Relaxed structures: amorphous SiO2/HfO2 with an oxide layer of 75% Li and 25% Bi

Each slab has the added oxide between SiO2 below and HfO2 above. Learned potentials melted, quenched and relaxed it. DFT then relaxed only its middle, for up to 12 steps.

A slab (Bi2Hf24Li6O102Si24), relaxed in r2SCAN:
158
Lattice="10.5 0 0 0 10.5 0 0 0 28" pbc="T T F"
O 5.556 5.339 5.33
O 2.915 6.08 5.357
O 3.831 10.454 5.369
O 4.749 7.971 5.45
O 6.627 9.704 5.473
O 1.243 9.675 5.604
Si 4.431 6.442 5.835
O 7.293 3.114 5.882
O 9.223 9.119 5.872
Si 5.069 9.499 5.909
O 1.045 4.351 5.991
O 0.517 7.113 5.989
Si 2.395 0.167 6.167
O 1.891 1.73 6.222
Si 1.555 5.878 6.246
O 9.864 2.401 6.293
Si 6.113 4.17 6.328
Si 0.204 8.68 6.38
Si 7.862 9.688 6.55
Si 0.844 2.901 6.727
O 4.822 3.277 6.801
Si 8.362 2.306 6.859
O 8.015 0.734 7.038
O 4.457 6.346 7.449
O 5.171 9.845 7.508
O 6.718 4.893 7.667
O 2.683 10.059 7.654
O 1.917 5.953 7.827
O 7.599 8.615 7.765
O 0.293 8.938 7.987
O 8.348 3.036 8.33
O 0.941 3.118 8.34
Si 4.509 2.993 8.38
Si 3.371 5.82 8.512
Si 4.021 10.445 8.49
O 3.85 1.557 8.579
Si 7.117 3.914 8.911
O 3.652 4.265 8.93
O 0.715 0.715 9.295
O 5.882 2.925 9.254
Si 7.837 8.646 9.368
Si 0.177 9.686 9.415
Si 0.424 2.322 9.708
O 9.046 9.729 9.717
O 3.425 6.666 9.88
O 8.254 7.2 9.906
O 4.008 9.972 10.002
O 6.515 9.226 10.083
O 7.707 4.624 10.234
Li 2.595 0.919 10.415
O 9.533 2.418 10.421
Li 8.444 0.96 10.527
O 5.893 6.322 10.488
O 1.004 9.025 10.652
O 1.601 2.607 10.829
Si 7.456 6.132 10.873
Si 5.213 9.453 11.028
Si 4.447 6.629 11.167
O 4.589 8.161 11.722
O 5.521 0.24 11.932
Li 8.305 3.358 11.906
O 1.932 0.516 12.132
Si 1.145 9.574 12.218
O 4.103 5.58 12.295
O 8.048 0.952 12.407
Si 1.468 2.104 12.426
O 7.911 6.263 12.376
O 10.108 9.886 12.634
Bi 4.49 3.518 12.689
O 10.439 2.007 12.969
Si 6.726 0.109 13.073
O 6.803 3.553 13.18
Si 9.454 0.741 13.273
O 2.458 2.924 13.308
O 1.888 8.686 13.28
O 7.111 9.107 13.291
Li 8.567 7.906 13.358
O 6.218 0.896 14.358
Bi 6.704 5.838 14.427
O 4.772 3.775 14.721
O 9.129 0.58 14.79
O 3.311 7.142 14.78
Si 1.952 8.018 14.821
Hf 6.578 2.711 15.074
O 8.1 7.299 15.124
O 0.498 7.389 15.08
Li 6.865 9.011 15.316
O 7.828 4.351 15.543
O 2.391 8.965 16.147
O 5.292 8.714 16.509
O 2.702 2.214 16.604
O 5.35 2.408 16.64
O 5.346 5.685 16.586
Hf 9.498 7.389 16.578
Li 3.37 0.374 16.662
O 10.468 2.222 16.697
O 2.66 5.479 16.692
Hf 3.864 7.257 16.718
O 10.374 9.227 16.744
Hf 9.341 0.44 16.823
O 7.868 2.001 16.826
O 10.221 5.491 16.789
Hf 3.778 3.808 16.923
O 7.78 9.742 17.027
Hf 9.216 3.766 17.083
O 7.726 7.164 17.854
Hf 6.352 9.002 18.147
Hf 1.421 2.076 18.193
Hf 1.307 5.597 18.221
Hf 1.341 9.1 18.183
O 2.385 0.271 18.317
Hf 6.417 2.246 18.28
Hf 6.479 5.693 18.273
O 2.503 7.421 18.278
O 7.685 4.021 18.372
O 2.452 3.842 18.542
O 5.609 0.376 18.647
O 10.475 7.357 18.602
O 10.294 0.456 18.672
O 5.126 3.869 18.669
O 10.434 3.854 18.724
O 5.187 7.299 18.721
O 1.107 2.114 20.349
O 6.357 2.114 20.347
O 6.358 5.616 20.348
O 6.359 9.112 20.349
O 1.108 5.614 20.351
O 1.111 9.109 20.353
O 3.83 2.122 20.542
O 9.08 2.113 20.541
O 3.829 5.625 20.544
O 9.081 5.617 20.545
O 3.83 9.12 20.544
O 9.082 9.114 20.544
Hf 4.945 0.37 20.83
Hf 10.196 0.365 20.831
Hf 4.945 3.873 20.83
Hf 10.195 3.865 20.831
Hf 4.948 7.371 20.833
Hf 10.199 7.366 20.836
Hf 2.36 2.12 21.933
Hf 7.608 2.114 21.931
Hf 2.36 5.621 21.936
Hf 7.61 5.615 21.933
Hf 2.363 9.118 21.937
Hf 7.611 9.114 21.933
O 1.064 0.37 22.306
O 6.313 0.368 22.305
O 1.064 3.871 22.306
O 6.314 3.869 22.305
O 1.069 7.365 22.312
O 6.318 7.366 22.307
O 3.506 0.372 22.355
O 8.755 0.364 22.355
O 3.506 3.872 22.357
O 8.755 3.863 22.354
O 3.512 7.373 22.363
O 8.76 7.366 22.361

A slab (Bi2Hf24Li6O102Si24), relaxed in r2SCAN:
158
Lattice="10.5 0 0 0 10.5 0 0 0 28" pbc="T T F"
O 7.792 6.409 5.289
O 9.318 0.576 5.402
O 6.5 4.325 5.441
O 5.131 6.697 5.396
O 0.735 9.336 5.426
O 4.4 3.028 5.479
O 9.634 3.344 5.572
O 7.236 1.981 5.727
O 1.735 3.892 5.664
O 2.828 7.731 5.686
O 10.344 5.91 5.779
Si 6.416 5.857 5.863
Si 5.953 2.95 6.043
O 9.013 8.357 6.042
Si 8.843 1.992 6.062
Si 9.833 9.723 6.138
Si 0.259 4.372 6.183
Si 9.035 6.769 6.244
Si 2.049 9.017 6.283
Si 3.193 3.701 6.392
O 2.794 10.474 6.391
Si 3.943 6.858 6.499
O 3.531 5.275 6.873
O 3.059 2.506 7.514
O 6.294 5.914 7.492
O 9.304 1.963 7.631
O 5.747 2.725 7.632
Si 2.815 0.906 7.744
O 4.352 7.884 7.735
O 9.842 10.011 7.738
O 0.318 4.396 7.81
O 8.743 6.346 7.817
O 1.593 8.544 7.766
O 1.346 0.961 8.434
Si 10.226 0.905 8.465
O 3.918 0.04 8.629
Si 7.461 5.685 8.594
O 7.516 4.09 8.911
Si 4.166 8.935 8.989
Si 6.36 2.936 9.112
O 1.19 6.409 9.162
Si 0.771 4.848 9.323
Si 1.498 7.968 9.251
O 7.037 1.555 9.588
O 7.156 6.737 9.79
O 7.875 9.505 9.833
O 2.08 4.094 9.94
O 2.975 8.269 9.871
O 5.456 8.791 9.918
O 9.625 0.931 9.98
O 5.201 3.429 10.101
O 0.465 8.759 10.204
Si 8.057 0.555 10.34
Si 6.93 8.277 10.291
O 10.032 4.676 10.373
Bi 3.898 4.994 10.538
Si 0.711 8.639 11.811
O 7.883 0.656 11.933
Si 9.556 4.563 11.945
O 7.093 8.128 11.894
O 1.157 7.091 12.023
O 8.824 3.193 12.306
O 8.708 5.939 12.284
O 1.886 9.644 12.31
Li 9.878 0.542 12.374
O 4 4.439 12.554
O 9.919 9.047 12.655
O 0.43 4.738 12.89
O 6.204 5.933 12.927
Si 7.52 6.874 12.881
Li 7.243 9.714 13.088
O 1.002 1.416 13.377
Si 0.938 6.227 13.384
Li 1.851 3.342 13.541
Si 5.308 4.689 13.532
Hf 7.572 2.002 13.579
O 6.172 3.349 13.587
Si 1.897 0.061 13.661
O 3.387 0.359 14.09
O 2.363 6.095 14.092
O 6.268 0.559 14.216
O 7.883 7.751 14.217
O 9.017 0.292 14.383
O 10.475 6.973 14.404
O 4.769 8.228 14.701
Hf 9.719 8.78 14.759
O 1.058 9.841 14.913
O 4.894 5.192 15.016
Hf 10.307 1.717 15.108
O 8.676 2.843 15.08
Hf 4.871 10.182 15.273
O 1.212 3.263 15.436
Hf 3.669 6.704 15.37
Li 6.51 7.779 15.507
Li 8.628 4.265 16.373
O 6.345 9.558 16.629
O 10.095 8.309 16.781
O 3.903 0.572 16.867
O 3.273 7.953 16.927
Li 1.779 9.276 16.904
O 10.319 1.374 16.996
O 2.676 5.446 17.041
O 6.801 6.926 17.143
Hf 1.356 4.024 17.188
O 10.234 5.158 17.45
O 7.297 4.033 17.712
Bi 6.87 1.975 17.987
Hf 10.215 6.985 18.224
Hf 6.893 8.667 18.222
Hf 3.132 1.153 18.54
Hf 3.429 6.767 18.515
O 4.792 5.298 18.626
Hf 6.647 5.628 18.623
O 8.442 9.906 18.619
O 1.532 10.422 18.611
Hf 10.026 0.515 18.716
O 1.873 2.731 18.676
O 4.987 2.171 19.04
O 8.408 7.28 19.045
O 1.506 7.394 19.022
O 8.693 2.153 19.093
O 5.137 7.928 19.068
O 3.297 1.103 20.686
O 6.798 1.103 20.687
O 10.3 1.102 20.686
O 3.301 6.354 20.678
O 6.802 6.354 20.679
O 10.3 6.353 20.678
O 3.297 3.628 20.873
O 6.799 3.63 20.875
O 10.3 3.629 20.876
O 3.305 8.882 20.875
O 6.803 8.883 20.872
O 10.3 8.88 20.875
Hf 1.548 2.511 21.168
Hf 5.048 2.514 21.165
Hf 8.549 2.514 21.167
Hf 1.552 7.766 21.158
Hf 5.053 7.766 21.159
Hf 8.55 7.765 21.161
Hf 3.299 5.102 22.261
Hf 6.8 5.102 22.263
Hf 10.301 5.101 22.263
Hf 3.303 10.349 22.268
Hf 6.802 10.35 22.269
Hf 10.301 10.349 22.269
O 1.548 1.142 22.644
O 5.045 1.146 22.641
O 8.552 1.144 22.641
O 1.549 6.394 22.631
O 5.05 6.397 22.633
O 8.553 6.395 22.635
O 1.551 3.952 22.693
O 5.048 3.956 22.687
O 8.549 3.954 22.69
O 1.553 9.2 22.688
O 5.055 9.202 22.691
O 8.549 9.201 22.693

A slab (Bi2Hf24Li6O102Si24), relaxed in r2SCAN:
158
Lattice="10.5 0 0 0 10.5 0 0 0 28" pbc="T T F"
O 3.676 7.601 5.384
O 3.082 10.198 5.517
O 5.307 5.463 5.599
O 2.122 2.226 5.68
O 2.661 4.949 5.674
O 0.123 4.007 5.875
O 5.762 9.239 5.89
Si 3.829 6.07 5.981
O 0.396 0.261 6.108
O 7.866 4.524 6.132
O 7.292 7.121 6.124
Si 4.127 9.036 6.062
O 8.884 2.026 6.233
Si 1.704 3.715 6.237
O 8.358 9.813 6.187
Si 1.979 0.696 6.256
Si 6.698 5.622 6.479
Si 9.169 3.607 6.557
Si 7.172 8.71 6.556
Si 9.377 0.523 6.686
O 3.804 6.419 7.563
O 4.008 9.13 7.679
O 1.901 3.538 7.839
O 2.336 0.606 7.851
O 6.119 5.39 8.031
O 9.402 3.874 8.143
O 7.287 8.563 8.19
O 9.405 0.626 8.312
O 8.967 6.445 8.426
Si 3.455 10.267 8.675
Si 4.685 5.792 8.755
Si 9.754 5.168 9.047
O 0.86 5.498 9.1
Si 8.414 7.812 9.101
O 4.608 0.813 9.197
Si 2.038 4.336 9.221
O 9.783 8.784 9.27
O 3.646 4.676 9.363
Si 9.824 10.385 9.683
O 4.784 7.047 9.759
O 3.071 9.257 9.93
O 0.575 0.698 10.316
O 1.549 3.285 10.329
O 9.26 4.817 10.54
Si 3.576 7.831 10.552
O 7.759 7.849 10.594
Si 4.526 1.131 10.863
O 8.669 10.358 10.883
O 2.38 6.842 11.018
Si 1.443 1.863 11.11
O 2.963 1.316 11.231
O 5.394 2.484 11.258
O 6.899 4.552 11.484
Li 7.329 1.151 11.655
Si 8.445 4.079 11.717
Si 8.344 8.958 11.686
O 5.239 0.022 11.764
O 8.641 2.518 12.033
O 4.321 4.805 12.045
O 4.31 7.983 12.025
Si 5.577 3.848 12.139
O 0.839 2.305 12.531
O 9.433 8.112 12.511
O 7.293 9.361 12.855
Bi 3.193 6.284 12.965
O 8.995 4.665 13.157
Bi 7.794 6.728 13.372
Hf 5.281 9.152 13.375
O 0.772 10.37 13.617
O 6.018 3.612 13.713
Li 0.138 8.727 13.712
Hf 9.988 2.932 13.803
O 5.94 7.44 14.187
O 3.489 8.691 14.43
O 0.713 4.444 14.505
O 3.126 1.054 14.593
O 5.651 0.128 14.773
Li 7.721 0.285 14.823
Si 1.553 0.59 14.758
O 1.148 7.576 14.895
O 8.491 2.087 15.031
O 4.144 4.916 15.096
Si 5.357 3.917 15.18
O 8.751 6.838 15.269
O 0.748 1.901 15.366
Li 2.497 4.118 15.377
Si 4.467 0.93 15.504
Si 2.333 8.508 15.511
Hf 0.225 5.961 15.671
O 4.95 2.451 15.781
O 1.711 9.976 16.021
O 6.495 4.268 16.387
Li 4.738 7.456 16.566
O 9.278 9.529 16.609
O 9.674 4.117 16.752
O 1.783 5.608 16.797
Hf 7.933 2.625 16.851
O 2.948 8.133 16.95
O 6.368 8.575 16.863
O 4.183 0.39 17.048
Hf 8.247 7.867 16.977
O 2.669 3.195 17.148
Hf 0.772 2.596 17.312
O 6.757 1.2 17.518
O 10.012 6.785 17.518
Li 4.268 2.317 17.63
O 9.442 1.686 17.826
O 4.481 6.092 17.983
Hf 2.637 9.77 18.135
O 1.288 0.897 18.194
Hf 6.119 9.972 18.231
Hf 2.857 4.878 18.263
O 7.652 6.329 18.295
Hf 9.885 10.285 18.336
Hf 6.076 5.051 18.364
Hf 9.425 5.175 18.47
O 7.852 3.777 18.767
O 0.887 8.976 18.849
O 8.014 9.201 18.827
O 4.562 3.685 18.874
O 0.818 4.027 18.862
O 4.41 9.141 18.923
O 2.677 4.994 20.494
O 6.179 4.997 20.496
O 9.668 4.995 20.498
O 2.675 10.243 20.49
O 6.175 10.246 20.484
O 9.666 10.245 20.486
O 2.679 2.466 20.683
O 6.176 2.469 20.688
O 9.674 2.469 20.686
O 2.678 7.715 20.686
O 6.181 7.715 20.689
O 9.677 7.715 20.686
Hf 0.927 3.582 20.975
Hf 4.428 3.582 20.977
Hf 7.925 3.585 20.98
Hf 0.926 8.83 20.971
Hf 4.43 8.829 20.97
Hf 7.927 8.831 20.97
Hf 2.677 0.993 22.073
Hf 6.176 0.991 22.073
Hf 9.673 0.994 22.072
Hf 2.678 6.245 22.078
Hf 6.179 6.244 22.082
Hf 9.676 6.246 22.082
O 0.928 4.948 22.45
O 0.919 10.198 22.443
O 4.429 10.195 22.443
O 7.922 10.198 22.444
O 0.928 2.138 22.495
O 4.424 2.138 22.502
O 7.925 2.14 22.502
O 4.428 4.948 22.452
O 7.924 4.948 22.46
O 0.928 7.391 22.5
O 4.428 7.39 22.5
O 7.93 7.393 22.504

A slab (Bi2Hf24Li6O102Si24), relaxed in r2SCAN:
158
Lattice="10.5 0 0 0 10.5 0 0 0 28" pbc="T T F"
O 2.317 4.683 5.156
O 4.77 3.497 5.35
O 10.159 4.002 5.319
O 4.715 6.122 5.427
O 7.372 3.883 5.708
Si 3.841 4.795 5.749
O 1.594 2.268 5.93
Si 1.159 3.825 5.945
O 6.919 7.622 5.961
O 6.469 1.469 6.182
Si 6.066 3.047 6.233
O 2.811 0.039 6.303
Si 8.874 3.632 6.27
O 8.157 9.908 6.303
Si 5.41 7.195 6.437
O 4.389 8.449 6.505
O 8.982 2.022 6.564
O 9.612 7.793 6.717
Si 8.081 8.376 6.844
Si 7.846 0.887 6.859
Si 2.26 1.358 7.079
Si 3.17 9.232 7.196
O 3.602 4.779 7.348
O 1.856 8.238 7.362
O 1.033 4.197 7.532
O 8.996 4.578 7.593
O 5.712 3.369 7.805
Si 0.318 7.854 7.838
O 3.384 2.216 7.891
O 5.585 6.609 7.952
O 1.217 0.791 8.182
Si 4.162 3.597 8.29
O 7.768 0.681 8.445
Si 10.361 4.846 8.446
O 7.567 8.204 8.404
O 0.245 6.421 8.611
O 3.718 9.927 8.572
O 10.392 9.069 8.814
Si 6.305 7.43 9.143
Si 0.536 0 9.374
O 9.898 1.009 9.8
O 4.012 3.959 9.798
Si 8.3 1.034 9.941
O 10.189 4.151 9.872
O 5.508 8.606 9.853
Si 4.7 10.044 9.897
O 5.535 0.88 10.022
Li 6.095 2.68 10
Li 8.678 8.731 10.019
O 6.933 6.386 10.169
O 7.996 2.585 10.323
O 1.357 10.095 10.672
O 8.067 10.331 11.033
Si 9.205 3.558 11.058
O 3.822 9.876 11.281
O 5.861 4.242 11.43
Si 4.173 4.364 11.38
Si 6.911 5.495 11.548
O 8.37 4.836 11.63
O 3.725 5.784 11.853
Si 2.34 9.778 11.904
O 9.944 2.753 12.163
O 3.54 3.15 12.224
Li 1.28 2.671 12.568
O 2.119 8.32 12.555
O 6.543 6.486 12.725
Si 7.909 10.313 12.739
O 6.83 9.099 12.911
Bi 5.141 1.493 12.956
Li 4.006 7.194 12.977
O 2.165 0.385 13.1
O 7.309 1.248 13.197
O 9.259 10.021 13.538
Li 8.834 2.853 13.832
Si 6.636 7.731 13.818
O 1.442 3.859 13.954
Si 1.738 7.837 14.119
O 0.198 7.527 14.24
Bi 3.306 4.6 14.347
O 2.796 6.715 14.511
O 5.196 7.741 14.516
O 4.335 0.271 14.585
O 5.017 2.849 14.594
Si 2.714 0.062 14.655
O 7.882 7.456 14.744
O 9.265 4.587 14.881
O 2.256 9.082 15.035
O 9.833 1.954 15.218
Hf 9.478 6.457 15.402
Hf 9.394 0.089 15.508
Hf 0.399 3.629 15.663
O 2.322 1.111 15.776
Hf 4.168 1.986 16.14
O 2.663 3.567 16.311
O 0.645 5.63 16.369
Hf 4.477 7.53 16.519
O 7.815 10.078 16.501
O 0.232 9.941 16.728
O 5.818 1.372 16.976
O 6.023 6.58 17.264
O 9.188 7.089 17.309
O 4.863 9.268 17.288
O 8.01 3.128 17.547
O 2.921 6.882 17.534
O 0.497 3.09 17.637
Hf 6.532 10.08 17.95
O 4.306 3.071 18.011
Hf 0.714 6.428 18.229
Hf 6.265 2.9 18.427
Hf 2.356 3.144 18.47
Hf 7.667 6.525 18.542
Hf 0.511 10.297 18.634
O 9.624 1.102 18.944
Hf 9.391 3.126 18.887
O 9.633 5.18 18.9
O 1.856 1.261 19.067
O 1.842 4.926 19.149
Li 3.689 6.264 19.116
O 0.904 8.303 19.066
O 7.039 8.364 19.073
O 6.728 1.19 19.239
O 6.73 4.783 19.186
O 2.978 3.067 20.781
O 8.228 3.064 20.785
O 2.973 6.574 20.779
O 8.225 6.563 20.784
O 2.979 10.066 20.777
O 8.231 10.059 20.785
O 0.452 3.067 20.973
O 5.705 3.066 20.979
O 0.449 6.568 20.973
O 5.7 6.566 20.976
O 0.454 10.066 20.972
O 5.705 10.065 20.978
Hf 1.57 1.317 21.262
Hf 6.82 1.315 21.271
Hf 1.566 4.819 21.264
Hf 6.817 4.817 21.269
Hf 1.569 8.317 21.261
Hf 6.818 8.315 21.269
Hf 4.233 3.065 22.366
Hf 9.485 3.064 22.366
Hf 4.23 6.567 22.364
Hf 9.483 6.565 22.365
Hf 4.233 10.064 22.363
Hf 9.488 10.062 22.365
O 2.941 1.318 22.734
O 8.194 1.317 22.74
O 2.938 4.821 22.735
O 8.191 4.817 22.739
O 2.94 8.322 22.735
O 8.191 8.314 22.741
O 0.134 1.314 22.786
O 5.381 1.315 22.791
O 0.131 4.816 22.788
O 5.378 4.816 22.791
O 0.133 8.316 22.788
O 5.381 8.313 22.791

A slab (Bi2Hf24Li6O102Si24), relaxed in r2SCAN:
158
Lattice="10.5 0 0 0 10.5 0 0 0 28" pbc="T T F"
O 1.498 8.148 5.166
O 4.139 8.991 5.296
O 9.318 9.075 5.268
O 6.758 9.815 5.536
O 3.448 6.298 5.586
Si 2.994 7.885 5.769
Si 0.307 8.926 5.957
O 0.81 10.486 6.061
Si 5.265 9.789 6.222
Si 8.231 9.89 6.194
O 5.073 0.924 6.397
O 8.931 0.849 6.586
O 4.364 3.748 6.627
O 0.397 2.699 6.839
Si 3.603 5.219 6.847
Si 0.012 1.104 6.949
Si 4.455 2.186 7.234
O 2.082 4.79 7.278
O 2.952 1.601 7.432
O 2.825 8.132 7.377
O 10.45 8.149 7.376
O 5.263 8.869 7.6
O 8.076 9.159 7.627
Si 1.056 3.74 7.947
O 4.382 6.175 7.955
O 8.307 6.559 8.047
Si 4.171 7.804 8.235
Si 9.045 8.014 8.205
O 0.596 0.721 8.447
O 5.297 2.321 8.633
O 6.665 4.502 8.748
Si 2.056 1.378 8.765
O 10.365 4.466 8.754
O 1.8 2.918 9.18
Si 7.413 5.899 9.249
O 2.907 0.396 9.687
Si 6.075 3.286 9.662
O 3.831 8.295 9.722
O 9.289 8.259 9.787
Li 6.484 8.98 9.754
O 6.506 7.037 9.912
Si 10.056 4.891 10.292
O 7.244 2.369 10.39
O 8.522 5.431 10.39
Si 3.594 9.698 10.491
O 4.958 3.831 10.693
O 0.666 5.994 10.715
O 8.063 10.258 10.766
O 5.119 10.13 10.917
Si 9.123 9.05 11.191
O 10.164 3.645 11.281
Si 7.805 1.248 11.439
O 3.191 5.743 11.515
O 0.078 9.586 11.653
Li 6.859 6.671 11.761
O 2.722 9.487 11.795
Si 4.35 4.674 11.955
Si 1.66 6.041 12.01
O 9.193 1.551 12.183
O 1.419 2.046 12.404
O 8.496 8.175 12.415
Si 5.244 0.226 12.462
Si 10.385 2.636 12.513
Si 1.35 9.131 12.548
O 6.636 1.044 12.56
O 3.975 1.173 12.635
O 5.644 5.387 12.629
O 1.456 7.524 12.658
O 3.574 3.632 12.934
O 1.155 5.037 13.134
Si 2.856 2.209 13.187
O 5.22 9.458 13.435
O 10.073 3.118 14.02
O 1.314 9.713 14.047
O 8.648 5.586 14.186
Hf 8.68 7.634 14.407
O 3.619 6.652 14.472
Bi 6.61 4.868 14.576
O 2.579 1.8 14.731
O 6.577 7.033 14.712
Hf 0.08 5.04 14.831
Li 1.771 7.717 14.812
Hf 4.901 8.214 14.885
O 10.476 7.089 15.02
O 4.496 4.223 15.446
Si 3.434 5.472 15.587
Hf 2.001 0.227 15.72
O 1.892 5.073 15.809
O 8.372 9.015 15.768
O 3.192 9.023 15.868
Bi 8.949 2.282 16.182
O 5.737 9.245 16.383
O 9.996 4.011 16.562
O 0.253 0.7 16.682
O 4.02 6.158 16.943
O 6.447 2.241 16.994
O 6.692 5.064 17.009
O 3.253 0.612 17.359
Hf 5.14 3.797 17.456
Li 1.39 4.032 17.491
Hf 7.541 8.89 17.567
O 3.184 3.583 17.845
Hf 4.247 9.225 17.813
O 8.522 7.322 18.078
O 8.754 2.171 18.377
O 5.948 7.853 18.398
O 2.958 7.999 18.588
Hf 10.407 0.843 18.739
Hf 7.004 6.097 18.711
Hf 6.709 1.425 18.823
O 1.023 2.481 18.765
Hf 3.185 6.09 18.799
Hf 2.972 1.859 18.912
Li 9.883 3.736 18.915
O 8.35 10.241 18.929
Li 10.043 6.356 19.029
O 5.056 2.49 19.131
O 5.32 10.385 19.116
O 5.085 5.156 19.201
O 1.445 5.291 19.168
O 8.547 4.989 19.341
O 1.589 10.487 19.302
O 3.286 1.083 20.893
O 6.805 1.085 20.898
O 10.301 1.091 20.899
O 3.302 6.336 20.897
O 6.784 6.339 20.899
O 10.302 6.34 20.894
O 3.295 3.807 21.08
O 6.79 3.812 21.086
O 10.296 3.817 21.096
O 3.299 9.059 21.088
O 6.802 9.063 21.096
O 10.301 9.063 21.086
Hf 1.548 4.93 21.377
Hf 5.041 4.932 21.381
Hf 8.543 4.928 21.379
Hf 1.549 10.18 21.379
Hf 5.048 10.174 21.378
Hf 8.552 10.181 21.385
Hf 3.293 2.343 22.475
Hf 6.793 2.346 22.477
Hf 10.297 2.344 22.483
Hf 3.298 7.592 22.481
Hf 6.797 7.592 22.483
Hf 10.3 7.596 22.477
O 5.043 1.052 22.841
O 1.55 6.303 22.849
O 8.546 6.303 22.845
O 1.544 1.052 22.855
O 8.55 1.054 22.856
O 1.55 3.494 22.905
O 5.04 3.492 22.905
O 8.539 3.493 22.904
O 5.043 6.3 22.859
O 1.548 8.745 22.907
O 5.047 8.742 22.908
O 8.553 8.742 22.908

A slab (Bi2Hf24Li6O102Si24), relaxed in r2SCAN:
158
Lattice="10.5 0 0 0 10.5 0 0 0 28" pbc="T T F"
O 9.98 6.447 5.114
O 8.835 9.25 5.134
O 8.344 1.584 5.541
O 1.002 4.284 5.46
Si 9.176 7.733 5.752
O 4.013 0.08 5.915
O 3.7 4.014 5.877
O 8.813 4.104 5.855
O 7.734 7.048 5.944
O 5.351 8.254 5.908
O 2.123 1.965 5.981
Si 10.143 5.045 5.954
Si 8.335 0.041 6.063
O 6.27 3.27 6.126
Si 2.203 3.553 6.286
O 1.362 9.98 6.339
Si 7.845 2.907 6.377
O 6.756 10.362 6.403
O 5.545 5.747 6.496
Si 5.262 9.753 6.532
Si 2.582 0.539 6.568
Si 6.294 7.138 6.625
Si 5.084 4.227 6.694
O 10.095 8.07 7.049
O 9.394 0.018 7.318
Si 0.196 9.522 7.404
O 10.331 5.324 7.556
O 1.98 3.914 7.874
O 7.871 2.614 7.992
O 4.989 9.603 8.119
O 2.798 0.661 8.167
O 6.611 7.559 8.173
O 4.756 4.007 8.263
Si 0.583 4.335 8.603
O 10.26 2.956 8.776
O 0.914 9.46 8.853
Li 3.71 5.285 9.051
Si 5.345 8.005 9.093
Si 8.935 2.138 9.184
Li 6.035 2.965 9.246
O 4.139 7.068 9.246
O 6.511 1.088 9.434
Si 5.459 10.488 9.606
O 9.602 0.711 9.653
Si 2.642 1.021 9.77
O 0.825 5.126 9.991
Si 0.178 10.105 10.138
O 4.118 0.61 10.336
O 2.246 2.499 10.345
O 5.729 9.031 10.302
O 8.374 2.676 10.601
O 1.575 0.212 10.732
O 10.044 9.003 11.078
Si 1.074 5.564 11.578
O 2.2 6.658 11.764
Si 1.589 2.654 11.887
Li 4.664 1.823 12.024
Si 8.896 1.962 11.983
O 5.421 3.516 12.039
O 0.017 2.277 12.091
O 8.685 0.397 12.171
O 1.794 4.215 12.226
O 10.167 5.834 12.329
O 7.744 8.416 12.255
Bi 3.22 8.564 12.291
Si 9.045 9.316 12.361
O 7.645 5.075 12.468
Li 3.832 4.739 12.775
O 2.637 1.888 12.858
Si 6.701 3.822 12.936
O 7.849 2.576 13.059
O 4.747 7.505 13.232
Si 8.947 5.533 13.386
O 4.123 10.36 13.528
O 10.024 9.179 13.647
Hf 6.755 7.834 13.942
Si 3.293 1.079 14.157
O 2.254 8.37 14.228
O 8.423 6.766 14.266
O 9.455 4.393 14.434
O 6.376 4.004 14.508
O 3.804 5.057 14.661
O 7.172 9.589 14.661
O 4.44 1.979 14.839
O 2.052 0.698 15.149
Li 5.542 0.03 15.232
Hf 3.577 7.024 15.176
Hf 0.698 9.532 15.151
Bi 8.425 2.948 15.574
O 5.632 7.132 15.597
O 9.984 0.611 15.693
Hf 4.711 3.754 15.822
Li 0.214 6.554 16.326
O 2.064 6.527 16.411
Hf 8.253 9.784 16.473
O 10.252 8.582 16.615
O 2.931 2.779 16.837
O 7.834 7.816 16.821
Hf 1.178 1.68 16.919
O 10.254 3.138 16.912
O 6.529 3.329 16.868
O 3.793 8.212 16.862
O 6.3 9.893 17.084
Hf 5.73 8.036 17.457
O 4.319 4.969 17.595
O 9.552 5.75 17.623
O 1.275 0.01 17.854
Si 8.369 6.79 17.975
O 8.908 10.46 18.18
O 6.962 6.03 18.266
Hf 2.854 6.906 18.268
Hf 3.146 3.672 18.657
Hf 6.572 4.078 18.702
Hf 10.335 4.159 18.682
O 1.733 5.167 18.746
Hf 10.413 9.306 18.703
O 1.31 2.62 18.97
O 8.434 3.384 19.03
O 4.708 7.48 19.102
O 8.821 7.793 19.144
O 1.4 7.909 19.118
O 4.962 2.898 19.184
O 3.186 3.933 20.799
O 6.691 3.938 20.801
O 10.187 3.934 20.795
O 3.201 9.187 20.806
O 6.697 9.188 20.811
O 10.192 9.184 20.808
O 3.192 1.411 20.996
O 6.693 1.414 21.002
O 10.192 1.41 20.99
O 3.192 6.663 20.994
O 6.692 6.664 21.001
O 10.192 6.663 20.994
Hf 1.441 2.528 21.28
Hf 4.941 2.529 21.287
Hf 8.444 2.529 21.284
Hf 1.443 7.779 21.289
Hf 4.944 7.78 21.293
Hf 8.444 7.783 21.294
Hf 3.188 5.193 22.38
Hf 6.691 5.194 22.385
Hf 10.19 5.192 22.378
Hf 3.193 10.445 22.388
Hf 6.694 10.446 22.392
Hf 10.194 10.447 22.386
O 1.439 3.904 22.749
O 1.44 1.097 22.811
O 4.94 1.096 22.816
O 8.447 1.097 22.813
O 4.939 3.903 22.754
O 8.441 3.905 22.752
O 1.441 6.343 22.809
O 4.938 6.343 22.816
O 8.443 6.344 22.814
O 1.446 9.155 22.758
O 4.944 9.156 22.762
O 8.444 9.156 22.766
